Relaxed surfaces of YLa3Si4O14 (P1)

Miller indices refer to the conventional cell with roughly a = 5.1 Å, b = 8.5 Å, c = 7.5 Å, alpha = 90.0°, beta = 106.3°, gamma = 90.0°. A slab's termination, or an adsorbate's site, needn't be the most stable one. Unless it was free, the lattice is the bulk crystal's, which may come from another functional.

A (001) slab (6 La, 28 O, 8 Si and 2 Y atoms), relaxed in r2SCAN with the first 16 atoms held:
44
Lattice="5.1084 0 0 -0.0141 8.5215 0 0 0 29.5977" pbc="T T F"
O 4.824 2.151 12.39
O 4.295 6.527 12.507
Y 3.335 0.051 13.014
La 3.375 4.253 13.005
O 2.204 2.033 13.426
Si 0.633 2.07 13.777
O 0.037 0.716 14.423
O 0.142 3.41 14.538
O 2.84 7.747 15.059
O 2.896 5.064 15.16
Si 2.36 6.426 15.846
O 0.802 6.385 16.219
La 4.752 8.495 16.631
La 4.715 4.297 16.667
O 3.746 2.11 17.152
O 3.264 6.48 17.273
O 5.081 5.047 8.007
O 5.031 7.834 8.036
Si 4.511 6.426 8.596
O 2.927 6.38 8.953
La 1.627 4.369 9.436
La 1.704 8.422 9.427
O 0.741 2.109 9.879
O 0.278 6.434 10.09
O 3.63 3.461 10.558
O 3.667 0.711 10.68
Si 4.486 2.101 10.756
Si 0.585 6.451 11.723
O 1.352 5.024 11.896
O 1.52 7.762 11.879
O 1.556 0.737 17.853
O 1.546 3.5 17.854
Si 2.386 2.124 17.989
Si 3.582 6.442 18.955
O 4.358 5.027 19.122
O 4.509 7.756 19.127
O 2.679 2.094 19.6
O 2.179 6.497 19.774
Y 1.314 0.146 20.111
La 1.328 4.142 20.3
O 0.028 1.968 20.72
Si 3.544 2 21.087
O 2.876 0.63 21.58
O 3.028 3.415 21.667

A (011) slab (6 La, 28 O, 8 Si and 2 Y atoms), relaxed in r2SCAN with the first 14 atoms held:
44
Lattice="5.1084 0 0 -2.136 11.1813 0 0 0 26.6558" pbc="T T F"
O -0.608 11.049 11.559
Y 3.335 1.206 11.893
La -0.394 6.806 11.928
Si -1.539 9.931 12.257
O 0.037 2.625 12.537
O 2.173 10.5 12.831
O 1.535 6.917 13.337
O -0.776 8.965 13.319
O 3.746 5.454 13.713
O 2.855 1.901 13.986
Si 2.382 5.999 14.369
La -0.342 3.488 14.7
La 1.253 9.089 14.683
O 1.566 4.872 15.189
O 3.651 2.513 7.953
O 0.575 0.604 8.164
O 2.839 8.665 8.515
Si 4.441 1.366 8.779
La -0.439 10.072 9.142
La 3.357 4.256 9.335
O 3.493 0.384 9.677
Si 2.372 7.966 9.866
O -0.16 2.361 10.06
O 2.96 6.452 10.1
O 0.801 8.071 10.217
O 0.171 4.727 10.794
O 2.253 3.058 11.033
O 3.264 8.831 11.03
Si 0.654 3.219 11.184
Si 2.384 1.411 15.437
O 2.698 7.129 15.535
O 0.804 1.547 15.711
O 0.782 11.126 15.905
O 3.253 2.41 16.417
O 0.039 7.698 16.488
O 3.055 9.435 16.549
Si 3.565 7.891 16.789
O -0.461 4.411 17.066
Y 1.317 5.797 17.323
La 4.762 0.434 17.388
Si 3.608 3.394 17.807
O 2.924 7.172 18.056
O 2.284 4.124 18.265
O 4.265 2.2 18.683

A (01-1) slab (6 La, 28 O, 8 Si and 2 Y atoms), relaxed in r2SCAN with the first 14 atoms held:
44
Lattice="5.1084 0 0 2.1079 11.1815 0 0 0 26.6662" pbc="T T F"
O 1.346 3.406 11.557
La 3.375 2.08 11.9
La 1.766 7.652 11.893
Si 5.692 4.61 12.338
O 0.142 0.445 12.523
O 4.295 4.135 12.993
O 1.514 5.48 13.329
O 3.674 7.394 13.337
O 5.854 8.944 13.673
O 2.896 1.304 14.068
Si 4.49 8.385 14.317
Y 3.32 5.366 14.704
La 6.822 10.924 14.719
O 3.643 9.551 15.056
O 3.68 0.506 7.989
O 5.589 2.589 8.105
O 4.961 5.76 8.563
Si 4.378 1.77 8.717
La 1.584 4.311 9.119
Y 5.535 10.134 9.434
O 3.36 2.776 9.52
Si 4.477 6.514 9.88
O 5.03 8.054 10.033
O 4.928 0.928 10.106
O 2.906 6.356 10.206
O 2.231 9.672 10.644
O 2.268 0.048 10.907
O 5.369 5.727 11.115
Si 2.782 11.136 11.1
Si 2.335 1.89 15.45
O 4.816 7.33 15.55
O 0.75 1.735 15.669
O 2.846 3.392 15.803
O 2.189 6.545 16.302
O 5.072 4.989 16.4
O 3.165 0.971 16.541
Si 5.725 6.464 16.668
O 6.723 10.125 17.065
La 4.7 2.882 17.321
La 3.443 8.592 17.459
Si 5.733 11.148 17.87
O 5.295 7.162 18.039
O 4.459 10.37 18.41
O 4.349 1.131 18.718
